Relaxed point defects in Cu2GeO3 (Cc)

Each is one defect in a periodic cell, named by the atoms that it adds and removes. Nearby atoms may have rearranged, and its site needn't be the most stable one. Unless it was free, the lattice is the bulk crystal's, which may come from another functional.

One interstitial O atom (Cu24Ge12O37), loosely relaxed in r2SCAN:
73
Lattice="-6.5799 -5.3243 -5.1152 -6.5799 5.3243 -5.1152 3.2938 0 -10.2103" pbc="T T T"
Ge -7.955 0.98 -17.965
O -7.877 0.496 -16.206
O -5.087 -0.885 -15.904
Ge -8.867 -0.841 -15.472
O -5.23 2.991 -15.491
Cu -3.461 -4.232 -15.268
Cu -6.509 1.409 -15.07
Cu -3.336 3.141 -14.822
Cu -5.77 -2.1 -14.654
O -8.766 -0.465 -13.693
O -3.301 -0.437 -13.663
O -3.068 -4.344 -13.313
O -6.075 0.663 -13.249
O -6.009 -2.93 -13.009
O -0.462 -2.844 -13.015
O -3.705 2.381 -13.031
Ge -9.795 0.749 -12.81
Ge -4.357 0.768 -12.824
Cu -7.202 -1.241 -12.679
Cu -1.663 -1.12 -12.656
Cu -1.396 2.572 -12.521
Cu -4.866 3.815 -12.393
Cu -6.785 2.014 -12.098
Cu -3.815 -3.2 -12.034
O -9.728 0.326 -11.072
O -4.113 0.354 -11.08
O 1.378 0.447 -10.998
O -9.344 -2.281 -10.702
O -6.717 -0.929 -10.737
O -1.285 -0.933 -10.689
O -4.013 4.581 -10.748
O -1.426 2.959 -10.646
O -7.074 2.932 -10.49
O -4.111 -2.431 -10.355
Cu -2.649 1.43 -10.282
Ge -10.63 -1.11 -10.192
Ge -5.047 -0.944 -10.212
Ge 0.396 -0.839 -10.195
Cu -5.405 -3.981 -10.08
Cu -8.357 1.335 -10.084
Cu -4.664 3.269 -9.558
Cu -7.485 -2.175 -9.535
Cu -1.954 -2.177 -9.455
O -10.274 -0.295 -8.577
O -4.91 -0.437 -8.481
O 0.543 -0.406 -8.456
O -2.059 0.868 -8.397
O -4.911 -4.58 -8.202
O -7.556 0.982 -8.243
O -7.817 -2.983 -7.857
O -4.922 2.394 -7.928
O -2.355 -3.032 -7.84
Ge -5.875 0.915 -7.735
Ge -0.428 0.953 -7.72
Cu -9.006 -1.382 -7.56
Cu -6.024 4.079 -7.492
Cu -3.553 -1.493 -7.395
Cu -2.712 2.167 -7.207
Cu -5.556 -3.239 -7.024
Cu -8.261 2.18 -6.97
O -5.747 0.459 -5.999
O -0.287 0.461 -5.968
O -2.964 -0.568 -5.62
O -5.759 4.638 -5.589
O -5.752 -2.356 -5.382
Ge -6.684 -0.865 -5.222
Ge -1.261 -0.834 -5.145
Cu -3.758 1.232 -4.896
Cu -3.668 -2.041 -4.541
O -4.837 2.694 -4.231
O -1.042 -0.452 -3.387
O -3.761 0.527 -2.973
Ge -2.078 0.801 -2.557
